Relaxed crystal structures

MnCuAl2 (Fm-3m), no spin, relaxed in r2SCAN:
{"group": "Fm-3m", "cell": {"a": 5.825}, "sites": [["Mn", "4a", 0, 0, 0], ["Cu", "4b", 0.5, 0.5, 0.5], ["Al", "8c", 0.25, 0.25, 0.25]]}

MnCuAl5 (Cmc21), relaxed in r2SCAN:
{"group": "Cmc2_1", "cell": {"a": 7.39, "b": 6.309, "c": 8.823}, "sites": [["Mn", "4a", 0, 0.4664, 0.25], ["Cu", "4a", 0, 0.1174, 0.1031], ["Al", "4a", 0, 0.135, 0.3937], ["Al", "8b", 0.3262, -0.0069, -0.0019], ["Al", "8b", 0.3083, 0.2856, 0.2401]]}

Ti4Mn3Cu (Im-3m), relaxed in r2SCAN:
{"group": "Im-3m", "cell": {"a": 6.048}, "sites": [["Cu", "2a", 0, 0, 0], ["Mn", "6b", 0, 0.5, 0.5], ["Ti", "8c", 0.25, 0.25, 0.25]]}

Ti4Mn3Cu (Im-3m), no spin, relaxed in r2SCAN:
{"group": "Im-3m", "cell": {"a": 5.96}, "sites": [["Cu", "2a", 0, 0, 0], ["Mn", "6b", 0, 0.5, 0.5], ["Ti", "8c", 0.25, 0.25, 0.25]]}

V4Mn3Cu (Im-3m), relaxed in r2SCAN:
{"group": "Im-3m", "cell": {"a": 5.975}, "sites": [["Cu", "2a", 0, 0, 0], ["Mn", "6b", 0, 0.5, 0.5], ["V", "8c", 0.25, 0.25, 0.25]]}

V4Mn3Cu (Im-3m), no spin, relaxed in r2SCAN:
{"group": "Im-3m", "cell": {"a": 5.746}, "sites": [["Cu", "2a", 0, 0, 0], ["Mn", "6b", 0, 0.5, 0.5], ["V", "8c", 0.25, 0.25, 0.25]]}

V5Mn2Sn (I4/mmm), relaxed in r2SCAN:
{"group": "I4/mmm", "cell": {"a": 6.273, "c": 6.106}, "sites": [["Sn", "2a", 0, 0, 0], ["V", "2b", 0, 0, 0.5], ["Mn", "4c", 0, 0.5, 0], ["V", "8f", 0.25, 0.25, 0.25]]}

V5Mn4Sn (P4/mmm), relaxed in r2SCAN:
{"group": "P4/mmm", "cell": {"a": 3.059, "c": 15.532}, "sites": [["Sn", "1a", 0, 0, 0], ["V", "2h", 0.5, 0.5, 0.119], ["Mn", "2g", 0, 0, 0.212], ["V", "2h", 0.5, 0.5, 0.3092], ["Mn", "2g", 0, 0, 0.4042], ["V", "1d", 0.5, 0.5, 0.5]]}

Ti2MnCu (P4/mmm), relaxed in r2SCAN:
{"group": "P4/mmm", "cell": {"a": 3.023, "c": 5.959}, "sites": [["Mn", "1a", 0, 0, 0], ["Cu", "1b", 0, 0, 0.5], ["Ti", "2h", 0.5, 0.5, 0.2349]]}

Hf2MnCu (P4/mmm), relaxed in r2SCAN:
{"group": "P4/mmm", "cell": {"a": 3.19, "c": 6.798}, "sites": [["Mn", "1a", 0, 0, 0], ["Cu", "1b", 0, 0, 0.5], ["Hf", "2h", 0.5, 0.5, 0.2551]]}

Ti2MnCu (P4/nmm), relaxed in r2SCAN:
{"group": "P4/nmm", "origin": 2, "cell": {"a": 3.03, "c": 11.903}, "sites": [["Cu", "2c", 0.25, 0.25, 0.0537], ["Ti", "2c", 0.25, 0.25, 0.8202], ["Mn", "2c", 0.25, 0.25, 0.2975], ["Ti", "2c", 0.25, 0.25, 0.5839]]}

Ti2MnCu (Fm-3m), relaxed in r2SCAN:
{"group": "Fm-3m", "cell": {"a": 6.007}, "sites": [["Mn", "4a", 0, 0, 0], ["Cu", "4b", 0.5, 0.5, 0.5], ["Ti", "8c", 0.25, 0.25, 0.25]]}
